Relaxed surfaces of TeSb3Sc4Pt4 (P-43m)

Miller indices refer to the conventional cell with roughly a = 6.4 Å. A slab's termination, or an adsorbate's site, needn't be the most stable one. Unless it was free, the lattice is the bulk crystal's, which may come from another functional.

A (110) slab (12 Pt, 9 Sb, 12 Sc and 3 Te atoms), relaxed in r2SCAN with the first 12 atoms held:
36
Lattice="6.3801 0 0 0 9.0228 0 0 0 26.2274" pbc="T T F"
Sc 0 2.256 12.01
Sb 3.19 2.256 12.01
Pt 1.63 4.511 11.961
Sc 0 6.767 12.01
Sb 3.19 6.767 12.01
Pt 1.63 0 12.059
Sb 0 0 14.266
Sc 3.19 0 14.266
Pt 4.751 2.207 14.266
Te 0 4.511 14.266
Sc 3.19 4.511 14.266
Pt 4.751 6.816 14.266
Sb 3.249 2.245 7.354
Sb 3.249 6.778 7.354
Sc 0.043 2.273 7.554
Sc 0.043 6.75 7.554
Pt 1.604 0 7.72
Pt 1.579 4.511 7.703
Sc 3.207 0 9.729
Sc 3.213 4.511 9.704
Te 6.348 0 9.782
Pt 4.8 2.275 9.794
Sb 6.355 4.511 9.772
Pt 4.8 6.748 9.794
Pt 1.61 0 16.477
Sb 3.13 2.252 16.491
Pt 1.61 4.511 16.501
Sb 3.13 6.77 16.491
Sc 6.369 2.25 16.569
Sc 6.369 6.773 16.569
Pt 4.709 2.287 18.575
Pt 4.709 6.736 18.575
Sc 3.197 0 18.704
Sc 3.185 4.511 18.72
Te 0.009 0 18.897
Sb 0.025 4.511 18.929

A (100) slab (8 Pt, 6 Sb, 8 Sc and 2 Te atoms), relaxed in r2SCAN with the first 10 atoms held:
24
Lattice="6.3801 0 0 0 6.3801 0 0 0 27.6602" pbc="T T F"
Te 0 0 12.201
Sc 3.19 0 12.201
Sc 0 3.19 12.201
Sb 3.19 3.19 12.201
Pt 1.63 1.63 13.83
Pt 4.751 4.751 13.83
Sc 0 0 15.391
Sb 3.19 0 15.391
Sb 0 3.19 15.391
Sc 3.19 3.19 15.391
Pt 4.792 4.792 7.986
Sb 3.076 0.109 8.922
Sb 0.109 3.076 8.922
Sc 0.063 0.063 9.08
Sc 3.134 3.134 9.106
Pt 4.767 1.62 10.652
Pt 1.62 4.767 10.652
Pt 4.749 1.639 16.892
Pt 1.639 4.749 16.892
Sc 6.334 3.264 18.459
Sc 3.264 6.334 18.459
Sb 3.289 3.289 18.681
Te 6.191 6.191 18.903
Pt 1.571 1.571 19.566

A (111) slab (12 Pt, 9 Sb, 12 Sc and 3 Te atoms), relaxed in r2SCAN with the first 12 atoms held:
36
Lattice="9.0228 0 0 4.5114 7.814 0 0 0 24.1089" pbc="T T F"
Sc 2.256 1.302 11.134
Sc 6.767 1.302 11.134
Sc 4.511 5.209 11.134
Sc 9.023 5.209 11.134
Pt 9.023 2.661 12.034
Pt 6.816 6.483 12.034
Pt 11.23 6.483 12.034
Pt 4.511 2.605 12.114
Te 0 0 12.975
Sb 4.511 0 12.975
Sb 2.256 3.907 12.975
Sb 6.767 3.907 12.975
Sc 0 0 7.624
Sc 6.778 3.913 7.571
Sc 11.267 3.913 7.571
Sc 9.023 7.801 7.571
Pt 2.242 1.295 8.338
Pt 6.78 1.295 8.338
Pt 4.511 5.225 8.338
Pt 9.023 5.209 8.338
Te 4.511 2.605 9.312
Sb 9.023 2.614 9.284
Sb 6.776 6.507 9.284
Sb 11.27 6.507 9.284
Sc 4.511 2.605 14.872
Sc 9.023 2.634 14.877
Sc 6.793 6.497 14.877
Sc 11.253 6.497 14.877
Pt 0 0 15.683
Pt 4.511 0.048 15.668
Pt 2.298 3.883 15.668
Pt 6.725 3.883 15.668
Sb 2.239 1.293 16.531
Sb 6.784 1.293 16.531
Sb 4.511 5.228 16.531
Te 9.023 5.209 16.637

A (210) slab (16 Pt, 12 Sb, 16 Sc and 4 Te atoms), relaxed in r2SCAN with the first 14 atoms held:
48
Lattice="6.3801 0 0 0 14.2663 0 0 0 26.2512" pbc="T T F"
Pt 1.63 12.142 11.637
Pt 4.751 5.04 11.699
Sc 0 0 12.397
Sb 3.19 0 12.397
Sb 0 7.133 12.397
Sc 3.19 7.133 12.397
Pt 4.751 9.227 13.095
Pt 1.63 2.124 13.157
Sc 0 4.28 13.823
Sb 3.19 4.28 13.823
Te 0 11.413 13.823
Sc 3.19 11.413 13.823
Pt 1.63 6.435 14.49
Pt 4.751 13.599 14.552
Pt 1.699 13.964 7.805
Sb 3.362 1.738 7.981
Te 0.05 8.58 8.077
Sc 0.026 1.542 8.246
Sc 3.326 8.47 8.351
Pt 1.545 3.619 9.026
Pt 4.713 10.648 9.041
Sb 3.213 5.706 9.433
Sb 6.347 12.793 9.426
Sc 6.336 5.805 9.509
Sc 3.23 12.896 9.567
Pt 4.813 0.724 10.309
Pt 1.637 7.84 10.344
Sc 3.194 2.86 10.969
Te 6.354 2.905 11.011
Sc 0.014 9.98 10.96
Sb 3.149 9.998 11.018
Sb 6.357 1.421 15.211
Sb 3.166 8.518 15.22
Sc 3.213 1.447 15.285
Sc 0.015 8.559 15.26
Pt 4.811 3.567 15.878
Pt 1.651 10.687 15.92
Sc 3.146 5.622 16.71
Sc 0.029 12.83 16.664
Te 0.031 5.713 16.765
Sb 3.149 12.919 16.796
Pt 1.537 0.818 17.215
Pt 4.741 7.849 17.201
Sc 0.098 2.917 17.924
Sc 3.221 9.91 17.946
Sb 3.257 2.889 18.153
Sb 0.186 9.725 18.248
Pt 4.899 11.763 18.416

A (221) slab (20 Pt, 15 Sb, 20 Sc and 5 Te atoms), relaxed in r2SCAN with the first 20 atoms held:
60
Lattice="9.0228 0 0 4.5114 13.5342 0 0 0 25.5335" pbc="T T F"
Pt 2.207 2.975 11.16
Pt 6.816 2.975 11.16
Te 4.511 4.511 11.703
Sb 9.023 4.511 11.703
Sc 6.767 11.279 11.703
Sc 11.279 11.279 11.703
Pt 4.511 12.831 12.201
Pt 9.023 12.799 12.293
Sb 2.256 0.752 12.767
Sb 6.767 0.752 12.767
Sc 4.511 7.519 12.767
Sc 9.023 7.519 12.767
Pt 6.816 8.99 13.287
Pt 11.23 8.99 13.287
Sc 2.256 3.76 13.83
Sc 6.767 3.76 13.83
Te 4.511 10.527 13.83
Sb 9.023 10.527 13.83
Pt 9.023 5.312 14.327
Pt 4.511 5.28 14.419
Sc 6.755 12.851 7.752
Sc 11.29 12.851 7.752
Pt 9.023 0.68 8.218
Pt 4.511 0.727 8.273
Sb 2.257 2.349 8.374
Sb 6.766 2.349 8.374
Sc 9.023 8.98 8.62
Sc 4.511 9.003 8.66
Pt 6.754 10.482 9.026
Pt 11.292 10.482 9.026
Sc 2.228 5.237 9.503
Sc 6.794 5.237 9.503
Sb 4.511 11.951 9.613
Te 9.023 11.955 9.63
Pt 4.511 6.719 10.042
Pt 9.023 6.707 10.05
Sb 6.773 8.209 10.629
Sb 11.272 8.209 10.629
Sc 4.511 1.525 10.692
Sc 9.023 1.526 10.651
Sb 2.262 6.727 14.821
Sb 6.761 6.727 14.821
Sc 4.511 0.098 14.963
Sc 9.023 0.067 14.966
Pt 2.275 1.517 15.351
Pt 6.748 1.517 15.351
Sc 6.775 9.827 16.013
Sc 11.271 9.827 16.013
Sb 4.511 3.069 16.097
Te 9.023 3.084 16.055
Pt 9.023 11.345 16.387
Pt 4.511 11.309 16.453
Sc 4.511 6.036 16.95
Sc 9.023 6.094 16.9
Sb 6.76 12.779 16.952
Sb 11.285 12.779 16.952
Pt 6.742 7.546 17.284
Pt 11.304 7.546 17.284
Sb 4.511 8.948 18.069
Te 9.023 8.973 18.086
